Relaxed point defects in BiInTe (Pnma)

Each is one defect in a periodic cell, named by the atoms that it adds and removes. Nearby atoms may have rearranged, and its site needn't be the most stable one. Unless it was free, the lattice is the bulk crystal's, which may come from another functional.

One Bi vacancy (Bi15In16Te16, charge +1), relaxed in r2SCAN+rVV10:
47
Lattice="0 8.8286 -5.3926 0 -8.8286 -5.3926 -17.417 0 0" pbc="T T T"
In -2.635 -0.905 -10.127
Bi -8.117 1.056 -9.019
In -11.635 -1.146 -8.905
Te -2.972 -3.282 -8.166
Te -2.91 1.209 -8.181
Te -14.376 -1.138 -8.073
Te -14.388 3.201 -8.136
In -5.699 1.124 -7.388
Bi -9.288 3.261 -7.255
Bi -9.332 -5.586 -7.158
In -5.8 -3.32 -7.243
Bi -9.278 -1.118 -7.198
In -5.77 5.574 -7.231
Bi -0.975 -5.014 -6.62
Bi -0.593 -0.941 -6.274
Bi -0.53 3.397 -6.277
In -14.352 5.4 -6.301
In -14.496 -3.348 -6.214
In -14.455 1.061 -6.211
Te -5.656 -1.057 -5.49
Te -5.671 3.294 -5.471
Te -11.969 -7.833 -5.405
Te -5.736 -5.493 -5.357
Te -11.756 -3.368 -5.392
Te -11.737 1.07 -5.334
Te -11.7 5.39 -5.267
Te -5.465 7.702 -5.294
In -3.006 -5.363 -4.569
Bi -16.917 -3.254 -4.606
In -2.956 -1.034 -4.582
In -2.946 3.301 -4.649
Bi -16.665 5.601 -4.56
Bi -16.792 1.206 -4.479
In -11.648 -5.624 -3.581
Bi -8.171 5.463 -3.551
Bi -8.138 -3.278 -3.543
In -11.629 -1.169 -3.527
Bi -8.135 1.056 -3.52
In -11.77 3.189 -3.373
Te -3.007 -3.192 -2.673
Te -14.36 -1.231 -2.737
Te -3.078 1.149 -2.728
Te -14.5 3.154 -2.485
In -5.795 1.079 -1.786
Bi -9.336 -1.117 -1.739
Bi -0.175 -0.919 -0.927
In -14.885 0.786 -0.564

One Bi vacancy (Bi15In16Te16, charge -1), relaxed in r2SCAN+rVV10:
47
Lattice="0 8.8286 -5.3926 0 -8.8286 -5.3926 -17.417 0 0" pbc="T T T"
In -2.693 -0.957 -10.006
Bi -17.284 0.229 -9.957
Bi -8.161 1.107 -8.996
In -11.609 -1.099 -8.93
Te -2.941 -3.312 -8.142
Te -14.398 3.25 -8.1
Te -14.322 -1.107 -7.988
Te -3.121 1.196 -7.966
In -5.691 -3.301 -7.36
In -5.841 1.183 -7.255
In -5.747 5.578 -7.279
Bi -9.317 -5.485 -7.232
Bi -9.279 -1.107 -7.209
Bi -9.314 3.318 -7.231
Bi -0.7 -5.929 -6.254
Bi -0.556 -1.183 -6.341
Bi -0.556 3.477 -6.294
In -14.407 5.531 -6.341
In -14.506 -3.362 -6.202
In -14.443 1.111 -6.174
Te -5.709 -5.502 -5.477
Te -5.711 -1.107 -5.481
Te -11.781 -7.757 -5.401
Te -11.755 -3.344 -5.385
Te -5.688 3.396 -5.386
Te -11.702 5.515 -5.388
Te -5.535 7.775 -5.443
Te -11.71 1.112 -5.344
In -2.967 -1.108 -4.718
Bi -16.914 -3.565 -4.598
Bi -16.878 1.129 -4.594
In -2.922 3.32 -4.613
In -3.001 -5.543 -4.534
Bi -16.635 5.69 -4.532
In -11.655 -5.574 -3.559
Bi -8.115 -3.3 -3.583
Bi -8.171 1.115 -3.59
Bi -8.101 5.538 -3.604
In -11.686 -1.13 -3.52
In -11.731 3.327 -3.488
Te -3.023 -3.253 -2.786
Te -14.434 -1.137 -2.813
Te -3.059 1.058 -2.828
Te -14.49 3.312 -2.722
In -5.784 1.111 -1.929
Bi -9.315 -1.103 -1.82
In -14.723 0.986 -0.742

One Bi vacancy (Bi15In16Te16, charge -3), relaxed in r2SCAN+rVV10:
47
Lattice="0 8.8286 -5.3926 0 -8.8286 -5.3926 -17.417 0 0" pbc="T T T"
Bi -8.187 1.106 -8.997
In -11.681 -1.104 -8.882
Te -3.049 -3.305 -8.119
Te -3.079 1.113 -8.139
Te -14.413 -1.062 -8.031
Te -14.398 3.316 -8.017
In -5.764 -3.285 -7.368
In -5.771 1.164 -7.351
In -5.748 5.558 -7.303
Bi -9.247 -5.524 -7.189
Bi -9.307 -1.107 -7.206
Bi -9.3 3.316 -7.204
Bi -0.561 -5.67 -6.37
Bi -0.559 -1.128 -6.286
In -14.478 -3.311 -6.238
In -14.473 1.126 -6.154
Bi -0.582 3.42 -6.229
In -14.525 5.563 -6.142
In -14.71 -7.714 -6.041
Te -5.69 -5.499 -5.469
Te -5.704 -1.078 -5.488
Te -5.665 7.74 -5.456
Bi -17.4 -8.791 -5.399
Te -11.721 -3.355 -5.369
Te -5.703 3.354 -5.429
Te -11.76 -7.738 -5.335
Te -11.722 1.082 -5.314
Te -11.733 5.5 -5.325
In -2.691 7.716 -4.775
In -2.899 -5.559 -4.656
Bi -16.841 -3.415 -4.567
In -2.956 -1.122 -4.642
In -2.947 3.317 -4.558
Bi -16.87 1.127 -4.511
Bi -16.867 5.684 -4.441
Bi -8.121 -3.316 -3.589
Bi -8.11 1.108 -3.588
Bi -8.171 5.525 -3.605
In -11.675 -5.553 -3.488
In -11.642 -1.161 -3.453
In -11.655 3.284 -3.428
Te -3.026 -3.313 -2.78
Te -3.006 1.065 -2.764
Te -14.332 -1.111 -2.661
Te -14.376 3.309 -2.678
In -5.738 1.102 -1.909
Bi -9.231 -1.104 -1.799

One Bi vacancy (Bi15In16Te16, charge -2, atomic moments summing to 0.7 μB), relaxed in r2SCAN+rVV10:
47
Lattice="0 8.8286 -5.3926 0 -8.8286 -5.3926 -17.417 0 0" pbc="T T T"
Bi -17.394 0.055 -10.748
Bi -8.175 1.105 -9
In -11.659 -1.079 -8.906
Te -3.019 -3.351 -8.112
Te -3.073 1.087 -8.111
Te -14.381 -1.059 -8.029
Te -14.404 3.311 -8.046
In -5.742 -3.311 -7.326
In -5.775 1.15 -7.341
In -5.753 5.555 -7.297
Bi -9.284 -5.522 -7.205
Bi -9.301 -1.102 -7.209
Bi -9.297 3.313 -7.209
Bi -0.632 -5.7 -6.323
Bi -0.581 -1.109 -6.308
In -14.457 -3.289 -6.217
In -14.468 1.132 -6.166
Bi -0.576 3.409 -6.222
In -14.472 5.565 -6.219
In -14.705 -7.704 -6.045
Te -5.699 -1.09 -5.481
Te -11.775 -7.715 -5.367
Te -5.703 -5.522 -5.441
Te -11.714 -3.344 -5.36
Te -5.708 3.346 -5.434
Te -11.719 5.521 -5.35
Te -5.639 7.719 -5.427
Te -11.725 1.094 -5.32
In -2.692 7.703 -4.768
In -2.948 -5.565 -4.582
Bi -16.855 -3.411 -4.587
In -2.957 -1.128 -4.637
In -2.965 3.29 -4.577
Bi -16.846 1.11 -4.499
Bi -16.806 5.712 -4.503
Bi -8.123 -3.31 -3.584
Bi -8.119 1.105 -3.585
Bi -8.137 5.523 -3.588
In -11.669 -5.549 -3.495
In -11.644 -1.144 -3.46
In -11.678 3.309 -3.468
Te -3.021 -3.31 -2.758
Te -3.038 1.057 -2.766
Te -14.345 -1.083 -2.69
Te -14.404 3.35 -2.682
In -5.761 1.079 -1.886
Bi -9.247 -1.102 -1.796

One In vacancy (Bi16In15Te16, charge -1), relaxed in r2SCAN+rVV10:
47
Lattice="0 8.8286 -5.3926 0 -8.8286 -5.3926 -17.417 0 0" pbc="T T T"
In -2.928 -1.079 -10.062
Bi -16.771 1.105 -9.885
Bi -8.174 1.107 -8.98
In -11.774 -1.136 -8.807
Te -3.051 1.118 -8.194
Te -3.041 -3.242 -8.137
Te -14.429 3.227 -7.951
Te -14.427 -1.042 -7.939
Bi -9.356 -5.494 -7.278
In -5.792 -3.273 -7.339
In -5.779 1.12 -7.329
In -5.791 5.527 -7.347
Bi -9.321 -1.105 -7.214
Bi -9.313 3.316 -7.216
In -14.431 -3.334 -6.308
In -14.437 5.509 -6.302
Bi -0.498 -5.468 -6.249
Bi -0.341 -0.957 -6.032
Bi -0.377 3.174 -6.021
Te -5.679 -5.502 -5.514
Te -5.637 -1.08 -5.452
Te -11.671 1.092 -5.492
Te -5.643 3.325 -5.466
Te -5.672 7.741 -5.511
Te -11.721 -3.369 -5.373
Te -11.725 5.554 -5.377
Te -11.681 -7.736 -5.275
In -2.939 -5.507 -4.66
In -2.89 -1.131 -4.621
In -2.908 3.381 -4.597
Bi -16.668 -3.356 -4.435
Bi -16.682 5.553 -4.439
Bi -17.223 1.098 -3.863
Bi -8.311 1.108 -3.698
In -11.669 3.24 -3.653
Bi -8.159 -3.319 -3.642
In -11.67 -1.06 -3.647
Bi -8.159 5.541 -3.636
In -11.77 -5.513 -3.412
Te -3.041 -3.338 -2.755
Te -3.078 1.119 -2.757
Te -14.406 -1.024 -2.699
Te -14.411 3.204 -2.712
In -5.89 1.119 -2.031
Bi -9.352 -1.123 -1.885
Bi -0.486 -1.144 -0.871
In -14.379 1.095 -0.749

One In vacancy (Bi16In15Te16, charge -3), relaxed in r2SCAN+rVV10:
47
Lattice="0 8.8286 -5.3926 0 -8.8286 -5.3926 -17.417 0 0" pbc="T T T"
In -2.924 -1.088 -9.988
Bi -16.808 1.109 -9.867
Bi -8.193 1.106 -8.994
In -11.783 -1.139 -8.803
Te -3.063 -3.292 -8.145
Te -3.069 1.117 -8.114
Te -14.406 -1.006 -7.91
Te -14.396 3.191 -7.918
In -5.786 -3.267 -7.301
In -5.821 1.119 -7.315
In -5.788 5.505 -7.306
Bi -9.293 -5.502 -7.187
Bi -9.338 -1.09 -7.201
Bi -9.333 3.299 -7.202
Bi -0.547 -5.512 -6.273
In -14.436 -3.265 -6.242
Bi -0.439 -1.027 -6.245
Bi -0.443 3.247 -6.244
In -14.432 5.444 -6.245
Te -5.652 -5.525 -5.508
Te -5.654 7.753 -5.508
Te -5.759 -1.071 -5.431
Te -11.739 1.096 -5.377
Te -5.767 3.309 -5.433
Te -11.724 -7.738 -5.284
Te -11.715 -3.306 -5.324
Te -11.716 5.5 -5.318
In -2.928 -1.119 -4.708
In -2.937 3.355 -4.717
In -2.926 -5.506 -4.594
Bi -16.766 -3.321 -4.495
Bi -16.796 1.108 -4.47
Bi -16.76 5.534 -4.497
Bi -8.163 -3.318 -3.588
Bi -8.269 1.113 -3.621
Bi -8.162 5.536 -3.583
In -11.628 -1.039 -3.539
In -11.626 3.226 -3.539
In -11.772 -5.503 -3.42
Te -3.015 1.12 -2.841
Te -3.061 -3.309 -2.744
Te -14.342 -1.098 -2.621
Te -14.342 3.287 -2.628
In -5.766 1.115 -2.078
Bi -9.291 -1.116 -1.799
Bi -0.542 -1.093 -0.882
In -14.436 1.097 -0.763

One Te vacancy (Bi16In16Te15, charge -2), relaxed in r2SCAN+rVV10:
47
Lattice="0 8.8286 -5.3926 0 -8.8286 -5.3926 -17.417 0 0" pbc="T T T"
In -2.913 -1.108 -10.068
Bi -16.779 1.153 -9.816
In -11.519 -0.688 -9.113
Bi -8.222 0.93 -9.033
Te -3.009 -3.317 -8.174
Te -3.064 1.089 -8.174
Te -14.402 -1.023 -8.084
Te -14.443 3.45 -7.873
Bi -9.677 3.161 -7.523
In -5.767 -3.346 -7.38
In -5.828 1.097 -7.392
In -5.824 5.457 -7.428
Bi -9.32 -5.667 -7.131
Bi -9.247 -1.183 -7.079
Bi -0.425 -1.08 -6.373
Bi -0.523 3.349 -6.269
Bi -0.478 -5.483 -6.233
In -14.48 -3.205 -6.221
In -14.497 1.135 -6.181
In -14.357 5.593 -5.942
In -14.041 -7.388 -5.648
Te -5.655 -5.544 -5.471
Te -5.685 -1.114 -5.526
Te -5.715 3.285 -5.51
Te -5.668 7.652 -5.502
Te -11.784 -3.324 -5.358
Te -11.789 1.037 -5.271
Te -11.623 5.446 -5.249
In -2.909 -1.123 -4.791
In -2.963 3.31 -4.666
In -2.906 -5.519 -4.627
Bi -16.803 -3.234 -4.465
Bi -16.854 1.1 -4.494
Bi -16.851 5.531 -4.411
In -11.979 -6 -4.044
Bi -8.275 -3.36 -3.654
Bi -8.124 1.053 -3.605
Bi -8.259 5.455 -3.482
In -11.695 -1.186 -3.417
In -11.693 3.258 -3.433
Te -3.055 -3.298 -2.807
Te -3.024 1.076 -2.825
Te -14.41 3.319 -2.543
Te -14.219 -0.852 -2.161
In -5.738 1.071 -1.933
Bi -9.282 -1.133 -1.8
Bi -0.446 -1.056 -0.85

One Te vacancy (Bi16In16Te15, charge -1, atomic moments summing to 0.6 μB), relaxed in r2SCAN+rVV10:
47
Lattice="0 8.8286 -5.3926 0 -8.8286 -5.3926 -17.417 0 0" pbc="T T T"
In -2.898 -1.109 -10.061
Bi -16.77 1.161 -9.816
Bi -8.189 0.981 -9.061
In -11.572 -0.837 -9.041
Te -3.043 -3.324 -8.189
Te -3.058 1.1 -8.187
Te -14.376 -1.034 -8.082
Te -14.441 3.441 -7.917
Bi -9.623 3.169 -7.478
In -5.779 -3.334 -7.362
In -5.807 1.105 -7.4
In -5.835 5.472 -7.416
Bi -9.277 -1.158 -7.152
Bi -9.307 -5.654 -7.138
Bi -0.52 -1.069 -6.353
Bi -0.528 3.349 -6.286
Bi -0.464 -5.478 -6.243
In -14.46 -3.216 -6.213
In -14.502 1.145 -6.19
In -14.389 5.586 -5.987
In -14.025 -7.445 -5.643
Te -5.65 -5.537 -5.48
Te -5.691 -1.103 -5.526
Te -5.715 3.289 -5.524
Te -5.653 7.664 -5.501
Te -11.785 -3.354 -5.295
Te -11.79 1.05 -5.285
Te -11.656 5.468 -5.264
In -2.938 -1.103 -4.717
In -2.964 3.308 -4.682
In -2.898 -5.508 -4.643
Bi -16.808 -3.213 -4.489
Bi -16.863 1.108 -4.507
Bi -16.847 5.511 -4.416
In -11.935 -6.016 -3.97
Bi -8.274 -3.359 -3.647
Bi -8.124 1.065 -3.611
Bi -8.232 5.434 -3.521
In -11.688 -1.167 -3.41
In -11.679 3.263 -3.429
Te -3.073 -3.292 -2.808
Te -3.031 1.093 -2.812
Te -14.373 3.295 -2.505
Te -14.231 -0.861 -2.194
In -5.747 1.073 -1.931
Bi -9.272 -1.121 -1.807
Bi -0.435 -1.06 -0.84

One interstitial Bi atom (Bi17In16Te16, charge +1), relaxed in r2SCAN+rVV10:
49
Lattice="0 8.8286 -5.3926 0 -8.8286 -5.3926 -17.417 0 0" pbc="T T T"
In -2.871 -1.048 -10.067
Bi -16.834 1.082 -9.852
In -11.86 3.205 -8.783
In -11.689 -1.276 -8.729
Bi -8.363 0.764 -8.661
Te -2.873 -3.317 -8.285
Te -3.018 1.113 -8.14
Te -14.447 -1.167 -8.005
Te -14.552 3.262 -7.986
In -5.55 -3.243 -7.454
In -5.774 1.16 -7.412
Bi -9.432 3.251 -7.234
Bi -9.324 -1.597 -6.965
Bi -0.43 -5.554 -6.328
Bi -0.446 -1.108 -6.328
Bi -0.525 3.279 -6.321
In -14.514 5.508 -6.169
In -14.533 -3.329 -6.08
In -14.473 1.039 -6.147
Te -5.329 -5.466 -5.621
Te -5.405 -1.065 -5.623
Te -5.742 3.376 -5.579
Te -11.695 0.997 -5.381
Te -11.763 5.455 -5.38
Te -5.628 7.768 -5.41
Te -11.705 -7.82 -5.218
Te -11.859 -3.398 -5.22
In -2.972 3.308 -4.753
Bi -8.238 -5.212 -4.662
In -2.76 -1.069 -4.636
In -2.677 -5.501 -4.524
Bi -16.907 -3.326 -4.471
Bi -16.85 1.092 -4.482
Bi -16.891 5.51 -4.523
Bi -7.916 -2.3 -3.789
Bi -7.932 5.634 -3.72
In -11.939 3.23 -3.563
Bi -8.235 0.97 -3.461
In -11.812 -1.14 -3.438
Te -3.06 1.147 -2.825
Te -2.953 -3.259 -2.734
Te -14.522 -1.112 -2.629
Te -14.545 3.242 -2.522
Bi -9.392 3.473 -2.143
In -5.711 -3.184 -2.014
In -5.767 1.066 -1.949
Bi -9.596 -1.091 -1.559
Bi -0.503 -1.069 -0.933
In -14.436 1.001 -0.683

One interstitial Bi atom (Bi17In16Te16, charge +3), relaxed in r2SCAN+rVV10:
49
Lattice="0 8.8286 -5.3926 0 -8.8286 -5.3926 -17.417 0 0" pbc="T T T"
In -2.883 -1.062 -10.017
Bi -16.833 1.102 -9.866
In -11.766 -1.157 -8.892
Bi -8.075 0.795 -8.63
Te -2.979 -3.271 -8.171
Te -14.466 -1.146 -8.086
Te -2.97 1.079 -8.068
Te -14.385 3.302 -8.091
In -5.709 -3.194 -7.463
In -5.621 1.121 -7.13
Bi -9.303 3.311 -7.099
In -5.613 5.528 -7.129
Bi -9.537 -1.396 -7.018
Bi -0.505 -5.52 -6.295
Bi -0.529 -1.132 -6.301
In -14.53 1.076 -6.259
Bi -0.552 3.31 -6.323
In -14.531 5.521 -6.253
In -14.485 -3.289 -6.171
Te -5.377 -5.506 -5.732
Te -11.754 1.059 -5.456
Te -11.754 5.547 -5.451
Te -5.632 -1.168 -5.405
Te -5.639 7.81 -5.399
Te -11.728 -7.73 -5.316
Te -11.722 -3.329 -5.322
Te -5.678 3.322 -5.328
Bi -8.19 -5.502 -4.894
In -2.878 -1.124 -4.622
In -2.885 3.321 -4.597
Bi -16.831 -3.316 -4.478
Bi -16.854 1.101 -4.529
Bi -16.86 5.516 -4.529
In -2.709 -5.513 -4.429
Bi -8.129 0.977 -3.681
In -12.009 3.301 -3.726
Bi -8.14 5.632 -3.676
In -11.768 -1.074 -3.512
In -11.672 -5.529 -3.417
Bi -8.073 -2.986 -3.226
Te -2.98 1.082 -2.777
Te -2.965 -3.273 -2.681
Te -14.465 -1.088 -2.693
Te -14.537 3.295 -2.597
Bi -9.475 3.295 -2.293
In -5.707 1.015 -2.06
Bi -9.551 -0.806 -1.625
Bi -0.532 -1.072 -0.908
In -14.487 1.047 -0.774

One interstitial Bi atom (Bi17In16Te16, charge -1), relaxed in r2SCAN+rVV10:
49
Lattice="0 8.8286 -5.3926 0 -8.8286 -5.3926 -17.417 0 0" pbc="T T T"
In -2.888 -1.077 -9.98
Bi -16.936 1.097 -9.856
In -11.663 -1.104 -8.809
Bi -8.182 1.002 -8.621
In -11.736 3.316 -8.538
Te -2.832 1.17 -8.205
Te -2.95 -3.306 -8.132
Te -14.402 -1.151 -8.054
Te -14.538 3.301 -8.031
In -5.699 -3.283 -7.401
In -5.55 1.109 -7.354
In -5.512 5.512 -7.328
Bi -9.355 -1.418 -7.056
Bi -9.271 3.354 -6.936
Bi -0.333 -5.531 -6.37
Bi -0.559 -1.107 -6.286
Bi -0.517 3.299 -6.272
In -14.526 1.048 -6.219
In -14.531 5.54 -6.183
In -14.422 -7.839 -5.953
In -14.487 -3.258 -5.952
Te -5.735 -5.482 -5.506
Te -5.61 -1.14 -5.464
Te -11.768 1.049 -5.413
Te -5.624 3.287 -5.423
Te -11.778 5.57 -5.372
Te -5.606 7.791 -5.436
Te -11.65 -7.615 -5.186
Bi -8.868 -5.458 -5.242
Te -11.71 -3.443 -5.23
In -2.889 -5.511 -4.9
In -2.9 -1.096 -4.585
In -2.892 3.301 -4.603
Bi -16.842 1.082 -4.475
Bi -16.866 5.508 -4.46
Bi -17.008 -3.333 -4.437
Bi -7.947 5.774 -3.878
Bi -7.967 0.872 -3.81
In -12.043 3.292 -3.568
In -11.72 -1.13 -3.503
Bi -8.139 -3.148 -3.254
Te -2.791 -3.362 -2.832
Te -2.981 1.101 -2.712
Bi -9.269 3.347 -2.715
Te -14.428 -1.089 -2.649
Te -14.604 3.274 -2.442
In -5.724 1.124 -1.955
Bi -9.459 -0.835 -1.697
Bi -0.546 -1.12 -0.893

One interstitial Bi atom (Bi17In16Te16, charge -3), loosely relaxed in r2SCAN+rVV10:
49
Lattice="0 8.8286 -5.3926 0 -8.8286 -5.3926 -17.417 0 0" pbc="T T T"
In -2.831 -1.09 -10.031
Bi -16.969 1.101 -9.828
In -11.656 -1.082 -8.824
Bi -8.21 0.983 -8.665
In -11.802 3.314 -8.612
Te -2.862 1.146 -8.183
Te -2.918 -3.311 -8.138
Te -14.435 -1.129 -8.025
Te -14.574 3.303 -8.017
In -5.69 -3.273 -7.439
In -5.595 1.124 -7.336
In -5.56 5.514 -7.333
Bi -9.344 -1.367 -7
Bi -9.382 3.314 -7
Bi -0.417 -5.522 -6.33
Bi -0.457 -1.099 -6.34
Bi -0.513 3.31 -6.275
In -14.498 1.059 -6.168
In -14.499 5.541 -6.162
In -14.48 -3.264 -5.958
In -14.464 -7.804 -5.945
Te -5.765 -5.508 -5.579
Te -5.56 -1.159 -5.461
Te -5.637 3.313 -5.389
Te -5.562 7.787 -5.444
Te -11.668 -7.575 -5.27
Bi -8.918 -5.489 -5.331
Te -11.683 -3.455 -5.284
Te -11.768 1.136 -5.307
Te -11.762 5.494 -5.309
In -2.94 -5.51 -4.832
In -2.829 -1.1 -4.655
In -2.887 3.309 -4.606
Bi -16.852 1.088 -4.468
Bi -16.852 5.517 -4.459
Bi -16.985 -3.313 -4.442
Bi -7.962 5.895 -3.851
Bi -7.973 0.702 -3.833
In -11.685 -1.13 -3.453
Bi -8.188 -3.174 -3.257
In -12.011 3.314 -3.314
Te -2.827 -3.339 -2.801
Bi -9.157 3.304 -2.83
Te -2.93 1.102 -2.743
Te -14.45 -1.096 -2.625
Te -14.694 3.296 -2.456
In -5.702 1.079 -2.03
Bi -9.389 -0.87 -1.609
Bi -0.46 -1.105 -0.93

One interstitial Bi atom (Bi17In16Te16, charge -2, atomic moments summing to 0.6 μB), relaxed in r2SCAN+rVV10:
49
Lattice="0 8.8286 -5.3926 0 -8.8286 -5.3926 -17.417 0 0" pbc="T T T"
In -2.853 -1.083 -9.996
Bi -16.968 1.108 -9.831
In -11.666 -1.09 -8.824
Bi -8.202 0.997 -8.653
In -11.776 3.312 -8.598
Te -2.851 1.161 -8.19
Te -2.928 -3.311 -8.134
Te -14.42 -1.132 -8.035
Te -14.553 3.303 -8.014
In -5.691 -3.275 -7.428
In -5.581 1.121 -7.345
In -5.549 5.513 -7.329
Bi -9.354 -1.388 -7.044
Bi -9.347 3.327 -6.976
Bi -0.38 -5.522 -6.349
Bi -0.5 -1.102 -6.306
Bi -0.503 3.308 -6.277
In -14.503 1.056 -6.179
In -14.511 5.542 -6.164
In -14.487 -3.256 -5.952
In -14.459 -7.817 -5.939
Te -5.757 -5.501 -5.561
Te -5.574 -1.151 -5.467
Te -5.625 3.305 -5.402
Te -5.574 7.787 -5.445
Bi -8.892 -5.48 -5.313
Te -11.697 -3.447 -5.264
Te -11.766 1.092 -5.338
Te -11.773 5.526 -5.325
Te -11.67 -7.598 -5.241
In -2.92 -5.506 -4.861
In -2.855 -1.103 -4.618
In -2.881 3.309 -4.613
Bi -16.847 1.091 -4.465
Bi -16.858 5.514 -4.454
Bi -16.995 -3.325 -4.434
Bi -7.948 5.841 -3.876
Bi -7.96 0.767 -3.835
In -11.699 -1.136 -3.467
In -12.03 3.303 -3.4
Bi -8.172 -3.174 -3.26
Te -2.821 -3.349 -2.807
Bi -9.195 3.315 -2.798
Te -2.942 1.103 -2.734
Te -14.436 -1.094 -2.631
Te -14.669 3.29 -2.441
In -5.701 1.092 -2.008
Bi -9.413 -0.856 -1.654
Bi -0.502 -1.108 -0.903

One interstitial In atom (Bi16In17Te16, charge +1), relaxed in r2SCAN+rVV10:
49
Lattice="0 8.8286 -5.3926 0 -8.8286 -5.3926 -17.417 0 0" pbc="T T T"
In -2.93 -1.095 -9.989
Bi -16.858 1.085 -9.882
In -11.754 -1.151 -8.912
In -11.705 3.282 -8.756
Bi -8.145 0.875 -8.661
Te -3.026 -3.303 -8.144
Te -14.472 -1.17 -8.093
Te -2.991 1.077 -8.094
Te -14.457 3.294 -8.066
In -5.756 -3.287 -7.357
In -5.668 1.08 -7.182
In -5.673 5.52 -7.184
Bi -9.515 -1.329 -7.056
Bi -9.322 3.291 -7.048
Bi -0.444 -5.523 -6.337
Bi -0.589 -1.131 -6.293
In -14.577 1.046 -6.257
Bi -0.578 3.301 -6.317
In -14.579 5.536 -6.252
In -14.48 -3.292 -6.146
Te -5.469 -5.532 -5.558
Te -11.819 1.022 -5.476
Te -11.821 5.563 -5.469
Te -5.656 -1.173 -5.396
Te -5.686 3.299 -5.378
Te -5.671 7.767 -5.397
Te -11.732 -7.715 -5.303
Te -11.731 -3.372 -5.302
In -8.385 -5.551 -4.994
In -2.919 -1.128 -4.588
In -2.919 3.303 -4.594
In -2.749 -5.527 -4.547
Bi -16.852 -3.315 -4.488
Bi -16.895 1.09 -4.521
Bi -16.9 5.506 -4.517
Bi -8.12 0.948 -3.66
In -12.063 3.291 -3.71
Bi -8.138 5.614 -3.643
In -11.749 -1.104 -3.53
Bi -8.141 -3.127 -3.293
Te -2.991 -3.307 -2.7
Te -14.464 -1.076 -2.694
Te -3.018 1.079 -2.746
Te -14.639 3.289 -2.558
Bi -9.515 3.269 -2.302
In -5.748 1.055 -1.966
Bi -9.502 -0.929 -1.679
Bi -0.591 -1.095 -0.9
In -14.478 1.041 -0.743

One interstitial In atom (Bi16In17Te16, charge -1), relaxed in r2SCAN+rVV10:
49
Lattice="0 8.8286 -5.3926 0 -8.8286 -5.3926 -17.417 0 0" pbc="T T T"
In -2.847 -1.081 -10.015
Bi -16.851 1.094 -9.872
In -11.694 -1.156 -8.873
Bi -8.205 0.777 -8.779
Te -2.954 -3.323 -8.194
Te -14.45 -1.131 -8.073
Te -2.952 1.089 -8.089
Te -14.522 3.309 -8.056
In -5.675 -3.27 -7.346
In -5.704 1.105 -7.31
In -5.7 5.521 -7.32
Bi -9.366 3.321 -7.243
Bi -9.467 -1.304 -6.928
Bi -0.391 -5.516 -6.348
Bi -0.508 -1.119 -6.331
Bi -0.534 3.313 -6.324
In -14.51 1.072 -6.218
In -14.517 5.537 -6.209
In -14.463 -3.267 -6.115
Te -5.367 -5.519 -5.53
Te -5.567 -1.11 -5.436
Te -11.743 1.103 -5.446
Te -5.729 3.308 -5.439
Te -11.75 5.508 -5.44
Te -5.576 7.733 -5.437
Te -11.698 -7.686 -5.326
Te -11.695 -3.363 -5.335
In -8.241 -5.507 -4.922
In -2.945 3.313 -4.689
In -2.837 -1.109 -4.621
In -2.654 -5.51 -4.539
Bi -16.863 -3.306 -4.477
Bi -16.867 1.094 -4.517
Bi -16.878 5.526 -4.512
Bi -8.109 0.934 -3.553
In -12.028 3.301 -3.57
Bi -8.108 5.677 -3.551
In -11.701 -1.069 -3.498
In -11.784 -5.524 -3.413
Bi -8.2 -2.955 -3.412
Te -2.959 1.126 -2.792
Te -2.94 -3.287 -2.699
Te -14.451 -1.089 -2.679
Te -14.67 3.302 -2.542
Bi -9.445 3.306 -2.213
In -5.683 1.069 -1.952
Bi -9.486 -0.913 -1.546
Bi -0.513 -1.081 -0.935
In -14.459 1.041 -0.729

One interstitial In atom (Bi16In17Te16, charge -3), loosely relaxed in r2SCAN+rVV10:
49
Lattice="0 8.8286 -5.3926 0 -8.8286 -5.3926 -17.417 0 0" pbc="T T T"
In -2.947 -1.115 -10.014
Bi -17.047 1.108 -9.817
In -11.744 -1.126 -8.909
Bi -8.168 0.939 -8.681
In -11.662 3.29 -8.369
Te -2.735 1.131 -8.242
Te -3.008 -3.33 -8.14
Te -14.478 -1.142 -8.123
Te -14.56 3.272 -8.125
In -5.774 -3.312 -7.369
In -5.51 1.06 -7.396
In -5.531 5.529 -7.375
Bi -9.503 -1.323 -7.064
Bi -9.038 3.299 -6.89
Bi -0.372 -5.529 -6.396
Bi -0.521 3.289 -6.359
Bi -0.598 -1.135 -6.281
In -14.558 1.048 -6.258
In -14.573 5.502 -6.244
In -14.436 -7.827 -5.887
In -14.453 -3.248 -5.943
Te -5.819 -5.525 -5.458
Te -5.682 -1.165 -5.407
Te -11.791 1.042 -5.443
Te -5.727 3.289 -5.449
Te -11.799 5.526 -5.441
Te -5.683 7.766 -5.412
Te -11.574 -7.611 -5.19
Te -11.621 -3.461 -5.175
In -8.926 -5.553 -5.003
In -2.927 -5.51 -4.878
In -2.95 3.297 -4.694
In -2.955 -1.103 -4.594
Bi -16.885 1.093 -4.514
Bi -16.91 5.472 -4.498
Bi -17.032 -3.355 -4.423
Bi -8.105 5.702 -3.765
Bi -8.098 0.902 -3.749
In -12.083 3.281 -3.564
In -11.764 -1.128 -3.504
Bi -8.176 -3.176 -3.327
Te -2.751 -3.35 -2.824
Te -14.485 -1.099 -2.687
Te -3.016 1.105 -2.728
Te -14.675 3.281 -2.459
Bi -9.387 3.309 -2.46
In -5.778 1.097 -1.96
Bi -9.491 -0.933 -1.688
Bi -0.574 -1.112 -0.89
